Relaxed structures from a DFT study of the aqueous cleavage of the Si-N bond of Si(OH)2F-NHSiH3 (a cluster model of silicon nitride) by H3PO4; 3 further explicit waters

They can include metastable forms and fragments. Learned potentials proposed many of the starting structures.

The reactants' complex (1 F, 15 H, 1 N, 9 O, 1 P and 2 Si atoms, singlet), relaxed in B3LYP-D4 in a continuum of water:
29
pbc="F F F"
O 1.049 1.546 -1.475
Si 1.996 0.254 -1.234
O 1.243 -1.136 -1.651
F 3.172 0.463 -2.324
N 2.626 0.175 0.339
Si 2.722 1.384 1.585
O -1.399 -2.916 0.509
P -1.688 -1.502 0.17
O -1.394 -1.095 -1.327
O -3.21 -1.16 0.34
O -0.833 -0.55 1.086
O 1.274 -3.336 -0.219
O -1.019 1.924 0.248
O -3.662 1.362 -0.346
H 0.269 1.712 -0.888
H 1.364 -1.973 -1.101
H 2.955 -0.751 0.625
H 1.666 1.212 2.617
H 2.561 2.714 0.955
H 4.039 1.298 2.263
H -1.969 1.905 -0.02
H -3.947 1.465 -1.269
H -3.456 -0.218 0.086
H -0.873 0.43 0.848
H 0.35 -3.298 0.123
H -0.923 2.656 0.876
H -0.421 -1.1 -1.566
H 1.839 -3.294 0.568
H -4.331 1.828 0.182

The products' complex (1 F, 15 H, 1 N, 9 O, 1 P and 2 Si atoms, singlet), relaxed in B3LYP-D4 in a continuum of water:
29
pbc="F F F"
O 1.253 2.908 -0.831
Si 2.05 1.507 -0.781
O 1.398 0.41 -1.775
F 3.545 1.855 -1.239
N -1.362 -1.28 -0.245
Si -2.797 -2.254 0.289
O -0.081 0.329 1.649
P 1.385 0.009 1.788
O 1.948 0.522 3.193
O 1.811 -1.414 1.636
O 2.203 0.915 0.737
O 1.322 -2.122 -0.946
O -1.463 0.867 -2.098
O -1.145 2.397 0.257
H -1.571 -0.584 -1.001
H 1.428 -0.563 -1.544
H -0.572 -1.852 -0.603
H -2.312 -3.155 1.351
H -3.786 -1.278 0.784
H -3.274 -2.988 -0.899
H -1.528 1.511 -1.361
H 0.33 2.889 -0.456
H -0.943 -0.707 0.532
H 1.656 1.416 3.442
H 1.604 -2.025 0.001
H 1.876 -2.815 -1.335
H -0.498 0.755 -2.213
H -0.841 1.696 0.888
H -1.634 3.049 0.78

An intermediate (1 F, 15 H, 1 N, 9 O, 1 P and 2 Si atoms, singlet), relaxed in B3LYP-D4 in a continuum of water:
29
pbc="F F F"
O -1.422 1.37 -1.794
Si -1.259 0.955 -0.175
O -1.998 -0.476 0.327
F -2.61 1.881 0.291
N -0.184 1.815 0.884
Si 1.53 2.033 0.644
O 0.89 -1.696 -2.479
P 0.588 -1.5 -0.975
O 1.876 -1.942 -0.256
O -0.597 -2.427 -0.532
O 0.202 -0.061 -0.673
O 1.759 -1.988 2.241
O -0.514 -0.12 -3.867
O -0.02 -0.138 3.066
H -2.163 1.967 -1.978
H -2.907 -0.395 0.65
H -0.629 2.603 1.357
H 1.919 3.196 1.483
H 2.318 0.862 1.091
H 1.893 2.335 -0.763
H -0.901 0.461 -3.159
H 0.291 0.331 3.856
H -1.331 -1.855 -0.13
H -1.27 -0.557 -4.289
H 1.421 -2.843 2.551
H 0.31 -1.092 -3.108
H 1.825 -1.974 0.801
H 1.102 -1.307 2.56
H -0.117 0.561 2.376

An intermediate (1 F, 15 H, 1 N, 9 O, 1 P and 2 Si atoms, singlet), relaxed in B3LYP-D4 in a continuum of water:
29
pbc="F F F"
O -1.372 0.4 -1.705
Si -0.518 1.165 -0.498
O 0.032 2.723 -0.573
F -1.957 1.621 0.321
N 1.106 0.659 -1.457
Si 2.666 1.387 -0.901
O 0.016 0.248 0.801
P -0.188 -1.053 1.646
O -1.435 -1.798 1.045
O -0.629 -0.606 3.076
O 1.052 -1.87 1.687
O 1.674 -2.217 -0.99
O -1.031 -2.42 -1.442
O -2.401 1.273 3.002
H -2.336 0.463 -1.618
H -0.527 3.389 -0.147
H 0.966 0.883 -2.45
H 2.827 2.686 -1.578
H 3.741 0.455 -1.309
H 2.628 1.518 0.566
H 1.208 -0.372 -1.43
H -1.318 -2.12 0.081
H -1.358 0.11 3.103
H 1.63 -2.201 -0.005
H 2.441 -2.759 -1.226
H -0.047 -2.492 -1.425
H -1.193 -1.518 -1.79
H -2.371 1.482 2.045
H -3.306 0.964 3.17
